Relaxed structures: P63/mmc Ti2AlC(0001) on F-43m ZnSe(110)

11 cells of Ti2AlC(0001) on 4 of ZnSe(110), with [5-4-10] along [1-10]; the film is strained by +4.1% and −2.4% in the plane and −0.3% along its normal. The learned potential PET-MAD placed the film on the substrate, for up to three pairs of terminations. DFT then relaxed up to 6 Å on each side of the interface, with the rest of the substrate held and the rest of the film rigid, and the same atoms of each slab alone.

The interface (22 Al, 22 C, 40 Se, 44 Ti and 40 Zn atoms), relaxed in r2SCAN+rVV10:
168
Lattice="7.9828 0 0 0 11.2894 0 0 0 44.8" pbc="T T F"
Se 3.988 4.357 6.579
Se 7.98 4.357 6.579
Se 3.988 10.001 6.579
Se 7.98 10.001 6.579
Zn 1.991 3.236 7.212
Zn 5.983 3.236 7.212
Zn 1.991 8.88 7.212
Zn 5.983 8.88 7.212
Zn 0.001 5.633 8.648
Zn 3.992 5.633 8.648
Zn 0.001 11.277 8.648
Zn 3.992 11.277 8.648
Se 1.995 1.408 8.749
Se 5.987 1.408 8.749
Se 1.995 7.052 8.749
Se 5.987 7.052 8.749
Zn 1.997 2.833 10.748
Zn 5.989 2.833 10.748
Se 0.001 4.252 10.704
Se 3.992 4.252 10.704
Zn 1.997 8.478 10.748
Zn 5.989 8.478 10.748
Se 0.001 9.897 10.704
Se 3.992 9.897 10.704
Zn 0 0 12.717
Zn 3.991 0 12.717
Se 1.996 1.411 12.717
Se 5.987 1.411 12.717
Zn 0 5.645 12.717
Zn 3.991 5.645 12.717
Se 1.996 7.056 12.717
Se 5.987 7.056 12.717
Zn 1.996 2.822 14.713
Zn 5.987 2.822 14.713
Se 0 4.234 14.713
Se 3.991 4.234 14.713
Zn 1.996 8.467 14.713
Zn 5.987 8.467 14.713
Se 0 9.878 14.713
Se 3.991 9.878 14.713
Zn 0 0 16.709
Zn 3.991 0 16.709
Se 1.996 1.411 16.709
Se 5.987 1.411 16.709
Zn 0 5.645 16.709
Zn 3.991 5.645 16.709
Se 1.996 7.056 16.709
Se 5.987 7.056 16.709
Zn 1.996 2.822 18.705
Zn 5.987 2.822 18.705
Se 0 4.234 18.705
Se 3.991 4.234 18.705
Zn 1.996 8.467 18.705
Zn 5.987 8.467 18.705
Se 0 9.878 18.705
Se 3.991 9.878 18.705
Zn 0.002 5.7 20.64
Zn 3.954 0.052 20.654
Se 6.025 1.34 20.698
Se 1.956 1.431 20.724
Zn 4.038 5.698 20.653
Se 2.022 7.045 20.697
Se 6.006 7.113 20.746
Zn 0.044 11.213 20.746
Se 4.051 4.154 22.516
Zn 6.098 2.822 22.606
Se 0.01 4.337 22.623
Se 3.89 9.9 22.592
Zn 1.98 2.884 22.696
Zn 5.925 8.582 22.726
Zn 1.988 8.296 22.785
Se 0.039 9.829 22.774
Zn 4.271 4.677 24.839
Zn 7.369 5.308 24.798
Se 1.951 6.743 24.911
Zn 1.198 10.193 24.932
Zn 4.046 10.808 24.859
Se 2.18 1.949 24.974
Se 6.4 2.166 24.999
Se 5.325 7.745 24.991
Ti 0.282 2.11 26.888
Ti 6.082 4.152 26.908
Ti 1.013 5.277 26.946
Ti 3.891 6.292 26.877
Ti 6.808 7.26 26.947
Ti 2.424 0.078 26.977
Ti 5.327 1.061 26.957
Ti 3.165 3.172 26.977
Ti 1.698 8.356 26.955
Ti 4.634 9.35 26.977
Ti 7.515 10.328 27.005
C 7.786 3.842 28.009
C 2.705 4.895 28.042
C 5.604 5.908 28.016
C 3.413 7.979 28.034
C 7.035 0.77 28.061
C 1.962 1.803 28.105
C 4.869 2.808 28.051
C 0.541 6.936 28.061
C 6.32 8.975 28.081
C 1.217 10.028 28.139
C 4.118 11.034 28.137
Ti 0.748 0.453 29.234
Ti 3.661 1.463 29.234
Ti 6.58 2.494 29.199
Ti 1.477 3.524 29.2
Ti 4.41 4.555 29.191
Ti 7.292 5.549 29.198
Ti 2.236 6.593 29.205
Ti 5.115 7.6 29.21
Ti 0.036 8.628 29.241
Ti 2.935 9.665 29.239
Ti 5.833 10.687 29.245
Al 2.514 0.102 31.472
Al 5.417 1.128 31.472
Al 0.337 2.154 31.472
Al 3.239 3.181 31.472
Al 6.142 4.207 31.472
Al 1.062 5.233 31.472
Al 3.965 6.26 31.472
Al 6.868 7.286 31.472
Al 1.788 8.312 31.472
Al 4.691 9.338 31.472
Al 7.594 10.365 31.472
Ti 0.804 0.44 33.718
Ti 3.707 1.467 33.718
Ti 6.61 2.493 33.718
Ti 1.53 3.519 33.718
Ti 4.432 4.546 33.718
Ti 7.335 5.572 33.718
Ti 2.255 6.598 33.718
Ti 5.158 7.625 33.718
Ti 0.078 8.651 33.718
Ti 2.981 9.677 33.718
Ti 5.884 10.703 33.718
C 7.087 0.783 34.859
C 2.007 1.81 34.859
C 4.91 2.836 34.859
C 7.813 3.862 34.859
C 2.733 4.889 34.859
C 5.636 5.915 34.859
C 0.556 6.941 34.859
C 3.459 7.968 34.859
C 6.362 8.994 34.859
C 1.282 10.02 34.859
C 4.185 11.047 34.859
Ti 2.485 0.099 36.011
Ti 5.388 1.125 36.011
Ti 0.308 2.151 36.011
Ti 3.211 3.178 36.011
Ti 6.114 4.204 36.011
Ti 1.034 5.23 36.011
Ti 3.936 6.257 36.011
Ti 6.839 7.283 36.011
Ti 1.759 8.309 36.011
Ti 4.662 9.335 36.011
Ti 7.565 10.362 36.011
Al 0.765 0.429 38.239
Al 3.668 1.456 38.239
Al 6.571 2.482 38.239
Al 1.491 3.508 38.239
Al 4.394 4.535 38.239
Al 7.297 5.561 38.239
Al 2.216 6.587 38.239
Al 5.119 7.613 38.239
Al 0.039 8.64 38.239
Al 2.942 9.666 38.239
Al 5.845 10.692 38.239

The strained slab of P63/mmc Ti2AlC(0001) alone (22 Al, 22 C and 44 Ti atoms), relaxed in r2SCAN+rVV10:
88
Lattice="7.9828 0 0 0 11.2894 0 0 0 25.6" pbc="T T F"
Ti 2.417 0.081 7.149
Ti 5.32 1.107 7.149
Ti 0.24 2.134 7.149
Ti 3.143 3.16 7.149
Ti 6.045 4.186 7.149
Ti 0.965 5.213 7.149
Ti 3.868 6.239 7.149
Ti 6.771 7.265 7.149
Ti 1.691 8.292 7.149
Ti 4.594 9.318 7.149
Ti 7.497 10.344 7.149
C 7.025 0.767 8.257
C 1.945 1.793 8.257
C 4.848 2.819 8.257
C 7.751 3.846 8.257
C 2.671 4.872 8.257
C 5.574 5.898 8.257
C 0.494 6.925 8.257
C 3.397 7.951 8.257
C 6.3 8.977 8.257
C 1.22 10.003 8.257
C 4.122 11.03 8.257
Ti 0.742 0.423 9.426
Ti 3.645 1.449 9.426
Ti 6.548 2.476 9.426
Ti 1.468 3.502 9.426
Ti 4.37 4.528 9.426
Ti 7.273 5.555 9.426
Ti 2.193 6.581 9.426
Ti 5.096 7.607 9.426
Ti 0.016 8.634 9.426
Ti 2.919 9.66 9.426
Ti 5.822 10.686 9.426
Al 2.489 0.09 11.682
Al 5.392 1.116 11.682
Al 0.312 2.142 11.682
Al 3.215 3.169 11.682
Al 6.118 4.195 11.682
Al 1.038 5.221 11.682
Al 3.941 6.247 11.682
Al 6.844 7.274 11.682
Al 1.764 8.3 11.682
Al 4.666 9.326 11.682
Al 7.569 10.353 11.682
Ti 0.779 0.428 13.928
Ti 3.682 1.455 13.928
Ti 6.585 2.481 13.928
Ti 1.505 3.507 13.928
Ti 4.408 4.534 13.928
Ti 7.311 5.56 13.928
Ti 2.231 6.586 13.928
Ti 5.134 7.612 13.928
Ti 0.054 8.639 13.928
Ti 2.957 9.665 13.928
Ti 5.859 10.691 13.928
C 7.063 0.772 15.069
C 1.983 1.798 15.069
C 4.886 2.824 15.069
C 7.789 3.85 15.069
C 2.709 4.877 15.069
C 5.612 5.903 15.069
C 0.531 6.929 15.069
C 3.434 7.956 15.069
C 6.337 8.982 15.069
C 1.257 10.008 15.069
C 4.16 11.035 15.069
Ti 2.461 0.087 16.221
Ti 5.363 1.113 16.221
Ti 0.283 2.139 16.221
Ti 3.186 3.166 16.221
Ti 6.089 4.192 16.221
Ti 1.009 5.218 16.221
Ti 3.912 6.245 16.221
Ti 6.815 7.271 16.221
Ti 1.735 8.297 16.221
Ti 4.638 9.323 16.221
Ti 7.541 10.35 16.221
Al 0.741 0.417 18.449
Al 3.643 1.444 18.449
Al 6.546 2.47 18.449
Al 1.466 3.496 18.449
Al 4.369 4.522 18.449
Al 7.272 5.549 18.449
Al 2.192 6.575 18.449
Al 5.095 7.601 18.449
Al 0.015 8.628 18.449
Al 2.918 9.654 18.449
Al 5.821 10.68 18.449
